Relaxed structures from a DFT study of interstitial H next to interstitial H in ZnS (F-43m)

They can include metastable forms and reference structures, such as a clean host or a free molecule. Learned potentials proposed many of the starting structures, and made any amorphous part.

A periodic cell (H2S128Zn128), relaxed in r2SCAN:
258
Lattice="-10.7803 10.7803 10.7803 10.7803 -10.7803 10.7803 10.7803 10.7803 -10.7803" pbc="T T T"
S 6.72 9.389 -6.718
S 12.124 9.421 -6.741
S 9.419 12.132 -6.75
Zn 5.386 5.386 -5.386
Zn 10.791 5.39 -5.383
Zn 8.088 8.07 -5.384
Zn 13.474 8.08 -5.391
Zn 10.761 10.781 -5.427
Zn 8.077 13.466 -5.429
S 6.737 12.131 -4.056
S 9.434 4.044 -4.039
S 14.875 4.027 -3.99
S 6.738 6.725 -4.038
S 12.145 6.727 -4.031
S 9.441 9.425 -4.049
Zn 5.376 2.696 -2.69
Zn 10.781 2.706 -2.685
Zn 8.086 5.385 -2.69
Zn 13.503 5.385 -2.682
Zn 5.397 8.088 -2.709
Zn 10.786 8.079 -2.7
Zn 8.089 10.778 -2.718
Zn 5.395 13.477 -2.709
Zn 2.699 16.166 -2.699
Zn 16.255 2.694 -2.61
S 4.044 6.745 -1.361
S 6.742 9.439 -1.36
S 4.048 12.14 -1.355
S 9.434 12.12 -1.357
S 6.739 14.819 -1.351
S 1.368 20.169 -1.366
S 4.028 1.35 -1.348
S 9.436 1.362 -1.33
S 6.733 4.039 -1.346
S 12.135 4.046 -1.344
S 9.433 6.737 -1.35
S 12.137 9.419 -1.347
S 4.047 17.506 -1.347
Zn 0.189 5.648 -0.093
Zn 5.366 -0.002 0.005
Zn 10.78 0.003 0.009
Zn 2.655 2.685 -0.008
Zn 8.076 2.694 0.008
Zn 13.479 2.687 -0.001
Zn 5.39 5.396 -0.016
Zn 10.783 5.391 -0.005
Zn 8.086 8.089 -0.01
Zn 2.782 8.187 -0.039
Zn 0.005 10.795 -0.003
Zn 5.424 10.816 -0.017
Zn 10.784 10.772 -0.008
Zn 2.7 13.484 -0.004
Zn 0.004 16.173 0.003
Zn 2.701 18.85 0.003
Zn 19.013 2.098 0.147
S 9.426 -1.348 1.347
S 6.727 1.34 1.349
S 1.334 1.351 1.334
S 4.04 4.035 1.328
S 9.435 4.037 1.336
S 14.816 4.048 1.341
S 6.732 6.74 1.337
S 12.131 6.739 1.338
S 9.432 9.432 1.342
S 1.35 12.14 1.346
S 4.046 14.824 1.349
S 4.036 -1.355 1.356
S 17.267 1.153 1.38
S 12.133 1.343 1.351
S 1.47 6.888 1.367
S -1.342 9.449 1.353
S 4.089 9.491 1.353
S 6.755 12.142 1.351
S -1.339 14.825 1.357
S 1.353 17.51 1.356
S -1.115 4.669 1.579
Zn -0.893 2.149 1.803
Zn 2.8 5.477 2.622
Zn 5.385 -2.701 2.701
Zn 10.768 -2.696 2.699
Zn 2.657 0.001 2.676
Zn 8.077 -0.008 2.699
Zn 13.475 -0.011 2.699
Zn 18.812 -0.015 2.694
Zn 5.384 2.687 2.691
Zn 10.783 2.695 2.687
Zn 16.134 2.682 2.68
Zn 8.08 5.375 2.669
Zn 13.475 5.395 2.686
Zn 0.019 8.145 2.714
Zn 5.411 8.108 2.684
Zn 10.784 8.084 2.683
Zn -2.698 10.795 2.7
Zn 2.706 10.812 2.694
Zn 8.094 10.783 2.695
Zn 0.013 13.486 2.708
Zn 5.4 13.486 2.697
Zn -2.692 16.173 2.699
Zn 2.702 16.17 2.706
Zn -0.013 18.865 2.682
Zn -2.789 5.648 2.884
H 0.744 3.355 3.438
S 9.423 -4.041 4.046
S 12.116 -1.352 4.046
S 4.037 1.334 4.035
S 9.427 1.352 4.031
S 6.733 4.035 4.028
S 12.132 4.04 4.031
S 9.439 6.706 4.003
S 6.744 9.437 4.041
S -1.349 12.14 4.045
S 4.047 12.147 4.044
S -1.34 17.51 4.048
S 4.054 -4.053 4.06
S 6.738 -1.361 4.053
S 14.805 1.341 4.061
S 4.072 6.764 4.059
S 1.366 9.475 4.061
S 1.368 14.82 4.063
S 1.485 4.2 4.182
S -1.329 6.888 4.166
Zn 8.081 8.032 5.337
Zn 5.402 -5.396 5.418
Zn 10.771 -5.385 5.39
Zn 8.077 -2.715 5.413
Zn 13.473 -2.695 5.386
Zn 5.39 -0.013 5.392
Zn 10.776 0.011 5.378
Zn 16.171 -0.01 5.384
Zn 8.084 2.694 5.384
Zn 13.467 2.696 5.391
Zn 5.407 5.38 5.387
Zn 10.782 5.38 5.377
Zn 16.161 5.389 5.383
Zn 2.697 8.108 5.393
Zn 13.471 8.085 5.388
Zn -0.001 10.812 5.402
Zn 5.377 10.784 5.379
Zn 10.784 10.769 5.39
Zn -2.699 13.484 5.396
Zn 2.729 13.492 5.425
Zn 8.084 13.467 5.394
Zn 2.773 2.628 5.469
Zn -0.074 5.477 5.497
Zn -2.734 8.188 5.478
S 9.426 -6.733 6.731
S 14.816 -6.738 6.739
S 12.122 -4.037 6.735
S 4.048 -1.359 6.743
S 9.421 -1.325 6.722
S 14.818 -1.348 6.737
S 1.339 1.334 6.733
S 6.732 1.351 6.732
S 12.117 1.355 6.734
S -1.368 4.035 6.736
S 9.43 4.04 6.729
S 14.824 4.042 6.731
S -4.056 6.745 6.739
S 6.74 6.721 6.728
S 12.135 6.718 6.723
S 9.448 9.341 6.659
S 4.043 9.433 6.739
S -4.051 12.14 6.743
S 1.349 12.147 6.742
S 6.72 12.12 6.72
S 6.759 -4.074 6.782
S 4.061 4.049 6.756
S 1.363 6.765 6.768
S -1.343 9.491 6.785
Zn 8.04 10.655 7.946
Zn 10.784 -2.654 8.048
Zn 13.467 -5.392 8.076
Zn 5.399 -2.709 8.094
Zn 2.696 -0.013 8.086
Zn 8.081 0.01 8.085
Zn 13.481 0.02 8.069
Zn -0.005 2.687 8.079
Zn 5.408 2.692 8.103
Zn 10.777 2.701 8.085
Zn -2.712 5.397 8.086
Zn 2.691 5.38 8.103
Zn 8.092 5.386 8.085
Zn -5.404 8.088 8.092
Zn -0.011 8.108 8.106
Zn 5.376 8.054 8.072
Zn 10.787 8.061 8.073
Zn -2.712 10.816 8.119
Zn 2.683 10.784 8.073
Zn 8.083 -5.46 8.155
S 9.465 11.933 9.182
S 12.098 -6.723 9.429
S 9.436 -3.986 9.4
S 6.737 -1.336 9.432
S 12.133 -1.321 9.418
S 4.036 1.351 9.428
S 9.43 1.354 9.433
S 1.333 4.035 9.428
S 6.745 4.044 9.441
S 12.128 4.044 9.43
S -1.359 6.74 9.428
S 4.032 6.721 9.436
S 9.434 6.73 9.431
S -4.055 9.439 9.438
S 1.346 9.437 9.44
S 6.711 9.395 9.407
S 4.024 12.12 9.416
S 4.087 -4.074 9.455
S 6.894 -6.869 9.589
Zn 5.25 10.655 10.736
Zn 10.779 10.765 10.726
Zn 5.46 -5.46 10.778
Zn 2.718 -2.715 10.772
Zn 8.09 -2.672 10.785
Zn 5.389 0.01 10.777
Zn -2.687 2.694 10.771
Zn 2.688 2.694 10.78
Zn 8.095 2.701 10.79
Zn -5.386 5.385 10.781
Zn -0.026 5.376 10.775
Zn 5.389 5.386 10.787
Zn 2.642 8.032 10.776
Zn -2.706 8.089 10.781
Zn 8.078 8.081 10.774
H 8.741 -6.415 11.434
S 6.704 -3.986 12.132
S 4.026 -1.325 12.117
S 1.335 1.352 12.122
S 6.738 1.354 12.126
S -1.359 4.037 12.131
S 4.034 4.04 12.126
S -4.045 6.737 12.129
S 1.308 6.706 12.135
S 6.736 6.73 12.129
S 3.964 9.342 12.143
S 9.422 9.423 12.117
Zn 5.353 -2.654 13.48
Zn 2.682 0.011 13.472
Zn -0.008 2.695 13.479
Zn 5.39 2.701 13.472
Zn -2.701 5.391 13.479
Zn 2.682 5.38 13.478
Zn 5.378 8.061 13.482
S 6.734 -6.723 14.794
S 4.039 -4.037 14.818
S 1.35 -1.352 14.812
S 6.723 -1.321 14.829
S -1.345 1.343 14.828
S 4.039 1.355 14.812
S -4.039 4.046 14.83
S 1.336 4.04 14.827
S 6.735 4.044 14.823
S 4.028 6.718 14.83
Zn 5.374 0.02 16.177
Zn 2.695 2.696 16.163
S 4.042 -1.348 17.513
S 1.366 1.341 17.501
Zn -0.016 2.682 18.829
Zn 2.688 -0.01 18.866

A periodic cell (H2S128Zn128), relaxed in HSE06:
258
Lattice="-10.8504 10.8504 10.8504 10.8504 -10.8504 10.8504 10.8504 10.8504 -10.8504" pbc="T T T"
Zn 8.179 10.836 -8.18
S 9.496 6.781 -6.781
S 6.781 9.475 -6.781
H 6.781 11.835 -6.781
H 6.78 12.578 -6.781
Zn 5.424 5.428 -5.425
Zn 10.851 5.425 -5.425
Zn 8.141 8.135 -5.421
Zn 5.383 10.836 -5.383
S 4.069 4.07 -4.07
S 9.491 4.07 -4.071
S 14.917 4.07 -4.071
S 6.781 6.781 -4.066
S 12.206 6.783 -4.069
S 9.495 9.498 -4.067
S 4.066 14.916 -4.067
S 4.047 9.477 -4.048
S 6.781 12.207 -4.029
Zn 5.426 2.714 -2.715
Zn 16.273 2.714 -2.715
Zn 2.712 5.424 -2.712
Zn 8.137 5.425 -2.711
Zn 13.561 5.426 -2.715
Zn 5.427 8.13 -2.702
Zn 10.849 8.14 -2.713
Zn 8.14 10.848 -2.697
Zn 2.7 10.854 -2.7
Zn 5.422 13.566 -2.697
Zn 2.712 16.273 -2.713
S 1.356 4.069 -1.357
S 6.781 4.069 -1.356
S 12.2 4.072 -1.363
S 4.066 6.778 -1.352
S 9.493 6.783 -1.357
S 1.355 14.919 -1.355
S 1.349 9.492 -1.35
S 6.78 9.489 -1.348
S 4.062 12.206 -1.348
Zn 5.425 0.001 -0.001
Zn 2.717 2.714 -0.004
Zn 8.136 2.712 -0.001
Zn 13.55 2.709 -0.012
Zn -0.001 5.423 0.001
Zn 5.426 5.423 0.002
Zn 10.847 5.426 -0.001
Zn 2.711 8.137 0.003
Zn 8.138 8.135 0.005
Zn 5.423 10.85 0.003
Zn -0.005 10.851 0.004
Zn 2.708 13.564 0.005
Zn -0.001 16.275 0
S 1.364 1.356 1.35
S 12.198 1.357 1.35
S 17.631 1.357 1.316
S 14.897 4.086 1.335
S -1.336 20.327 1.335
S 4.07 -1.357 1.355
S 9.492 -1.355 1.357
S 14.917 -1.352 1.355
S 6.781 1.356 1.356
S -1.355 4.065 1.355
S 4.07 4.068 1.357
S 9.492 4.07 1.355
S 1.355 6.78 1.357
S 6.781 6.78 1.359
S 12.201 6.786 1.354
S -1.359 9.493 1.358
S 4.067 9.494 1.358
S 9.493 9.495 1.358
S 1.352 12.207 1.36
S 6.781 12.207 1.356
S -1.358 14.921 1.357
S 4.068 14.919 1.358
S 1.36 17.628 1.354
Zn 5.425 -2.711 2.714
Zn 2.714 -0.001 2.711
Zn 8.137 0.001 2.713
Zn 13.546 -0.003 2.71
Zn 0.015 2.715 2.71
Zn 5.425 2.712 2.713
Zn 10.847 2.714 2.711
Zn 16.233 2.728 2.671
Zn -2.709 5.428 2.709
Zn 2.716 5.428 2.711
Zn 8.137 5.424 2.714
Zn 13.552 5.433 2.715
Zn 0.001 8.138 2.712
Zn 5.426 8.139 2.713
Zn 10.848 8.14 2.714
Zn -2.715 10.849 2.714
Zn 2.711 10.851 2.714
Zn 8.137 10.852 2.713
Zn -0.003 13.564 2.714
Zn 5.425 13.562 2.713
Zn -2.713 16.278 2.713
Zn 2.714 16.274 2.714
Zn 0.01 18.981 2.715
S 4.071 -4.07 4.069
S 9.491 -4.07 4.069
S 14.916 -4.069 4.069
S 1.364 -1.361 4.068
S 6.781 -1.355 4.069
S 12.198 -1.361 4.07
S -1.317 1.356 4.069
S 4.068 1.356 4.069
S 9.494 1.356 4.069
S 14.878 1.356 4.069
S -4.07 4.089 4.069
S 1.364 4.074 4.07
S 6.781 4.068 4.069
S 12.198 4.074 4.068
S -1.354 6.782 4.069
S 4.071 6.783 4.069
S 9.491 6.783 4.069
S 14.916 6.782 4.069
S -4.07 9.491 4.069
S 1.355 9.494 4.069
S 6.781 9.496 4.069
S -1.359 12.207 4.069
S 4.068 12.207 4.069
S -4.07 14.922 4.069
S 1.355 14.919 4.069
Zn 5.426 -5.426 5.425
Zn 2.716 -2.716 5.427
Zn 8.137 -2.711 5.424
Zn 13.552 -2.72 5.423
Zn 0.015 -0.003 5.428
Zn 5.425 0.001 5.425
Zn 10.847 -0.001 5.427
Zn 2.714 2.714 5.427
Zn 8.137 2.712 5.425
Zn 13.546 2.716 5.428
Zn -5.43 5.428 5.429
Zn 0.01 5.433 5.423
Zn 5.425 5.424 5.424
Zn 10.845 5.428 5.427
Zn -2.713 8.136 5.425
Zn 2.714 8.14 5.424
Zn 8.136 8.139 5.425
Zn -5.425 10.849 5.424
Zn -0.003 10.85 5.424
Zn 5.425 10.852 5.425
Zn -2.715 13.564 5.424
Zn 2.711 13.563 5.424
Zn -2.672 2.728 5.467
S 9.493 -6.782 6.78
S 6.781 -4.067 6.779
S 12.201 -4.073 6.784
S 4.07 -1.355 6.781
S 9.492 -1.357 6.783
S 1.364 1.357 6.788
S 6.781 1.356 6.782
S 12.198 1.356 6.788
S -1.336 4.086 6.803
S 4.07 4.07 6.783
S 9.492 4.068 6.781
S -4.07 6.782 6.785
S 1.36 6.786 6.784
S 6.781 6.78 6.779
S 12.207 6.78 6.781
S -6.78 9.493 6.78
S -1.358 9.493 6.781
S 4.068 9.495 6.78
S 9.495 9.494 6.78
S -4.07 12.207 6.78
S 1.352 12.207 6.778
S 6.781 12.207 6.782
Zn 8.138 -5.422 8.134
Zn 5.426 -2.711 8.136
Zn 10.847 -2.713 8.139
Zn 2.717 -0.001 8.142
Zn 8.136 0.001 8.139
Zn 5.425 2.712 8.139
Zn 10.845 2.714 8.142
Zn -2.716 5.433 8.148
Zn 2.714 5.426 8.139
Zn 8.136 5.423 8.136
Zn -5.426 8.138 8.139
Zn -0.001 8.139 8.138
Zn 5.423 8.135 8.134
Zn 10.851 8.137 8.135
Zn -2.715 10.85 8.136
Zn 2.708 10.85 8.133
Zn 8.139 10.85 8.136
Zn -8.134 10.851 8.134
Zn -0.005 13.563 8.134
Zn 0.012 2.709 8.15
S 6.78 -6.776 9.486
S 4.066 -4.065 9.49
S 9.493 -4.07 9.495
S 1.356 -1.356 9.495
S 6.781 -1.356 9.494
S -1.35 1.357 9.502
S 4.071 1.357 9.497
S 9.49 1.356 9.497
S -4.069 4.074 9.502
S 1.362 4.072 9.501
S 6.781 4.069 9.494
S -6.782 6.78 9.494
S -1.355 6.786 9.499
S 4.069 6.783 9.495
S 9.496 6.778 9.49
S -9.488 9.492 9.488
S -4.07 9.494 9.494
S 1.355 9.495 9.493
S 6.782 9.489 9.486
S -6.779 12.207 9.491
S -1.36 12.207 9.491
S 4.062 12.208 9.486
Zn 8.14 -8.135 10.835
Zn 5.427 -5.417 10.84
Zn 8.137 -2.712 10.849
Zn 5.424 5.425 10.849
Zn -8.136 8.137 10.849
Zn 8.134 8.13 10.84
Zn -0.005 10.85 10.846
Zn 5.422 10.848 10.835
Zn -10.839 10.854 10.838
Zn 2.712 -2.711 10.85
Zn 0.004 -0.001 10.855
Zn 5.426 -0.001 10.853
Zn -2.712 2.714 10.853
Zn 2.716 2.712 10.855
Zn 8.136 2.714 10.853
Zn -5.427 5.428 10.855
Zn 0.001 5.426 10.853
Zn -2.715 8.14 10.852
Zn 2.713 8.14 10.851
S 6.781 -4.068 12.204
S 4.069 -1.357 12.207
S 1.359 1.357 12.21
S 6.781 1.356 12.209
S -1.356 4.07 12.209
S 4.07 4.07 12.209
S -4.069 6.783 12.209
S 1.356 6.783 12.207
S 6.781 6.781 12.204
Zn 5.424 -2.715 13.563
Zn 2.714 -0.001 13.565
Zn 0 2.712 13.564
Zn 5.426 2.714 13.564
Zn -2.714 5.424 13.564
Zn 2.711 5.425 13.563
Zn -0.005 8.135 13.562
Zn 5.42 8.135 13.559
S 1.356 -1.356 14.919
S -1.357 1.356 14.919
S 4.07 1.356 14.919
S -4.07 4.067 14.919
S 1.356 4.069 14.919
Zn 2.711 -2.712 16.276
Zn 0 0.001 16.275
Zn -2.713 2.712 16.276
Zn 2.714 2.714 16.274
Zn -0.003 5.423 16.274
S 1.359 1.356 17.629
Zn 0.004 2.714 18.984
S -1.35 1.356 20.337

A periodic cell (H2S128Zn128, charge +2), relaxed in DD-r2SCAN (18.4% exact exchange):
258
Lattice="-10.7864 10.7864 10.7864 10.7864 -10.7864 10.7864 10.7864 10.7864 -10.7864" pbc="T T T"
Zn 8.177 10.61 -7.989
S 6.729 9.397 -6.716
H 7.127 14.258 -6.061
Zn 8.105 8.048 -5.361
Zn 5.39 10.755 -5.388
S 4.044 4.042 -4.044
S 14.826 4.049 -4.048
S 6.733 6.733 -4.035
S 12.133 6.743 -4.049
S 4.043 9.439 -4.039
S 9.443 9.437 -4.04
S 6.736 12.107 -4.012
Zn 5.395 2.696 -2.697
Zn 2.703 5.394 -2.701
Zn 8.085 5.384 -2.691
Zn 13.477 5.398 -2.704
Zn 5.385 8.078 -2.691
Zn 10.795 8.077 -2.684
Zn 2.689 10.788 -2.69
Zn 5.386 13.512 -2.661
Zn 2.675 16.189 -2.676
Zn 8.097 10.725 -2.628
S 14.808 1.377 -1.368
S 12.111 4.055 -1.369
S 9.428 6.744 -1.352
S 4.047 12.136 -1.353
S 4.048 1.348 -1.348
S 9.434 1.349 -1.35
S 1.354 4.044 -1.349
S 6.739 4.042 -1.346
S 4.041 6.739 -1.344
S 1.348 9.439 -1.346
S 6.724 9.418 -1.326
S 1.344 14.825 -1.346
Zn 5.398 0.005 0.002
Zn 2.714 2.702 -0.007
Zn 8.085 2.696 0.001
Zn 13.407 2.702 -0.018
Zn 0.047 5.432 -0.023
Zn 5.396 5.392 0
Zn 10.768 5.397 -0.004
Zn 2.705 8.1 -0.001
Zn 8.089 8.076 0.016
Zn 0.001 10.79 0.001
Zn 5.387 10.792 0.011
Zn 2.694 13.482 0.003
Zn -0.001 16.171 0.002
S 1.361 1.345 1.346
S 6.742 1.349 1.35
S 12.116 1.348 1.349
S 4.048 4.045 1.35
S 9.434 4.047 1.346
S -1.314 4.061 1.345
S 14.761 4.088 1.292
S 12.11 6.761 1.333
S 9.428 9.446 1.345
S 1.349 12.134 1.348
S 6.739 12.136 1.349
S -1.348 14.829 1.349
S 4.046 14.826 1.346
S 1.359 17.516 1.339
S -1.324 20.202 1.335
S 9.435 -1.35 1.35
S 14.813 -1.363 1.379
S 6.737 6.737 1.355
S 1.36 6.753 1.358
S -1.347 9.438 1.352
S 4.045 9.442 1.353
S 17.701 1.529 1.547
H 18.481 2.311 2.307
Zn 5.399 -2.696 2.697
Zn 10.77 -2.698 2.704
Zn 2.723 -0.004 2.694
Zn 8.086 0.001 2.697
Zn 13.427 0.002 2.705
Zn 0.073 2.718 2.687
Zn 5.4 2.697 2.696
Zn 10.763 2.702 2.702
Zn 15.926 2.718 2.673
Zn 2.721 5.406 2.691
Zn 8.087 5.392 2.699
Zn 13.423 5.428 2.696
Zn 0.018 8.112 2.696
Zn 5.396 8.093 2.696
Zn 10.77 8.103 2.696
Zn -2.696 10.794 2.694
Zn 2.697 10.792 2.696
Zn 8.086 10.79 2.699
Zn 0.001 13.481 2.695
Zn 5.393 13.485 2.698
Zn -2.69 16.161 2.705
Zn 2.702 16.172 2.696
Zn 0.026 18.84 2.698
S 9.433 -4.047 4.05
S 1.384 -1.38 4.029
S 6.742 -1.347 4.043
S -1.263 1.292 4.045
S 4.05 1.348 4.045
S 9.435 1.346 4.047
S 6.744 4.042 4.044
S 12.126 4.049 4.044
S 9.437 6.743 4.042
S -4.046 9.443 4.046
S 6.742 9.44 4.046
S -1.351 12.137 4.042
S 4.045 12.137 4.045
S -4.047 14.831 4.048
S 1.347 14.832 4.041
S -1.345 17.525 4.045
S 14.824 -4.049 4.052
S 12.125 -1.355 4.054
S 14.801 1.33 4.074
S 1.373 4.049 4.052
S 4.051 6.747 4.051
S -1.334 6.752 4.062
S 1.354 9.445 4.053
Zn 10.788 -5.39 5.392
Zn 2.724 -2.72 5.4
Zn 8.089 -2.691 5.39
Zn 13.477 -2.701 5.401
Zn 0.106 -0.082 5.43
Zn 5.401 0 5.393
Zn 10.773 0 5.398
Zn 2.724 2.692 5.403
Zn 8.088 2.696 5.394
Zn 13.439 2.71 5.416
Zn 0.044 5.404 5.38
Zn 5.398 5.387 5.385
Zn 10.774 5.401 5.399
Zn -2.701 8.114 5.397
Zn 2.702 8.094 5.391
Zn 8.093 8.092 5.384
Zn -5.397 10.794 5.396
Zn -0.01 10.79 5.384
Zn 5.389 10.785 5.379
Zn -2.701 13.48 5.392
Zn 2.695 13.487 5.382
Zn -5.395 16.17 5.397
Zn 0.004 16.171 5.394
Zn -2.228 2.256 5.838
S 9.438 -6.739 6.743
S 6.736 -4.037 6.736
S 12.134 -4.045 6.745
S 4.046 -1.345 6.738
S 9.435 -1.349 6.744
S 12.125 1.345 6.749
S 6.741 1.351 6.74
S 9.439 4.042 6.741
S 14.821 4.046 6.749
S 4.052 4.05 6.747
S 1.355 6.747 6.749
S 6.754 6.731 6.731
S 12.13 6.745 6.744
S -6.744 9.441 6.743
S -1.347 9.442 6.744
S 4.05 9.443 6.749
S 9.438 9.438 6.741
S -4.046 12.135 6.741
S 1.334 12.147 6.728
S 6.741 12.138 6.729
S -1.358 14.835 6.735
S 1.363 1.353 6.756
S -1.299 4.065 6.786
S -4.042 6.756 6.754
Zn 2.654 10.787 8.047
Zn 5.404 13.492 8.048
Zn 8.101 -5.364 8.063
Zn 5.395 -2.686 8.084
Zn 10.79 -2.689 8.087
Zn 2.717 -0.006 8.105
Zn 8.09 0.007 8.086
Zn 5.401 2.696 8.091
Zn 10.775 2.695 8.097
Zn -2.72 5.403 8.125
Zn 2.711 5.4 8.09
Zn 8.093 5.383 8.09
Zn -5.4 8.113 8.11
Zn -0.003 8.094 8.089
Zn 5.399 8.054 8.051
Zn 10.785 8.092 8.092
Zn -8.086 10.792 8.092
Zn -2.701 10.792 8.089
Zn 8.097 10.804 8.051
Zn -0.024 13.485 8.078
Zn 0.071 2.698 8.163
S 6.726 -6.718 9.415
S 4.034 -4.031 9.426
S 9.439 -4.041 9.44
S 1.345 -1.342 9.435
S 6.737 -1.338 9.431
S 9.435 1.346 9.442
S -1.345 1.351 9.438
S 4.05 1.355 9.441
S 6.744 4.044 9.439
S -6.74 6.741 9.437
S -1.346 6.743 9.437
S 9.44 6.737 9.436
S 4.053 6.753 9.446
S -9.434 9.436 9.437
S -4.04 9.444 9.442
S 1.352 9.441 9.441
S 6.77 9.423 9.423
S -4.042 4.046 9.453
S 1.379 4.067 9.469
Zn 5.068 10.464 10.461
Zn 8.194 -7.979 10.631
Zn 5.384 -5.359 10.759
Zn 2.69 -2.685 10.784
Zn 8.097 -2.664 10.764
Zn 0.005 -0.003 10.797
Zn 5.397 0.009 10.786
Zn -2.693 2.692 10.804
Zn 2.715 2.692 10.806
Zn 8.09 2.694 10.789
Zn -5.401 5.401 10.801
Zn -0.011 5.394 10.797
Zn 5.392 5.377 10.783
Zn 8.099 8.048 10.8
Zn -8.084 8.09 10.787
Zn -2.7 8.091 10.79
Zn 2.656 8.052 10.788
Zn -10.759 10.786 10.782
Zn -0.021 10.78 10.781
S 6.725 -4.014 12.114
S 4.035 -1.334 12.126
S 6.742 1.349 12.136
S 1.345 1.354 12.134
S -1.35 4.045 12.139
S 4.052 4.048 12.145
S -4.042 6.742 12.134
S 6.744 6.727 12.136
S -6.734 9.435 12.129
S 1.337 6.734 12.151
Zn 8.183 -5.265 13.385
Zn 5.38 -2.655 13.48
Zn 2.691 0.01 13.484
Zn 0 2.699 13.486
Zn 5.398 2.693 13.488
Zn -2.699 5.395 13.485
Zn 2.693 5.381 13.491
Zn 5.399 8.037 13.487
S 6.502 -6.497 14.659
S 3.985 -3.986 14.81
S 1.326 -1.327 14.824
S 4.045 1.348 14.83
S -1.355 1.355 14.829
S -4.046 4.046 14.83
S 1.346 4.043 14.837
S -6.732 6.732 14.825
Zn 2.65 -2.649 16.192
Zn -0.011 0.015 16.178
Zn -2.692 2.709 16.168
Zn 2.701 2.697 16.177
Zn -5.389 5.393 16.175
Zn 5.238 -5.229 16.279
S 1.353 1.346 17.524
Zn 0.024 2.708 18.852
S -1.329 1.337 20.206
